Relaxed crystal structures

NaZr3Te6 (P-3m1), relaxed in r2SCAN:
{"group": "P-3m1", "cell": {"a": 4.049, "c": 21.64}, "sites": [["Na", "1a", 0, 0, 0], ["Zr", "1b", 0, 0, 0.5], ["Zr", "2c", 0, 0, 0.1833], ["Te", "2d", "1/3", "2/3", 0.0994], ["Te", "2d", "1/3", "2/3", 0.4192], ["Te", "2d", "1/3", "2/3", 0.7374]]}

NaZr3Te6 (P-31m), relaxed in r2SCAN:
{"group": "P-31m", "cell": {"a": 6.99, "c": 7.822}, "sites": [["Zr", "1a", 0, 0, 0], ["Zr", "2c", "1/3", "2/3", 0], ["Na", "1b", 0, 0, 0.5], ["Te", "6k", 0.3364, 0, 0.2257]]}

InZr4Te8 (P-3m1), relaxed in r2SCAN:
{"group": "P-3m1", "cell": {"a": 8.047, "c": 8.429}, "sites": [["Zr", "1a", 0, 0, 0], ["Zr", "3e", 0.5, 0, 0], ["In", "1b", 0, 0, 0.5], ["Te", "6i", 0.1671, 0.8329, 0.2106], ["Te", "2d", "1/3", "2/3", 0.7916]]}
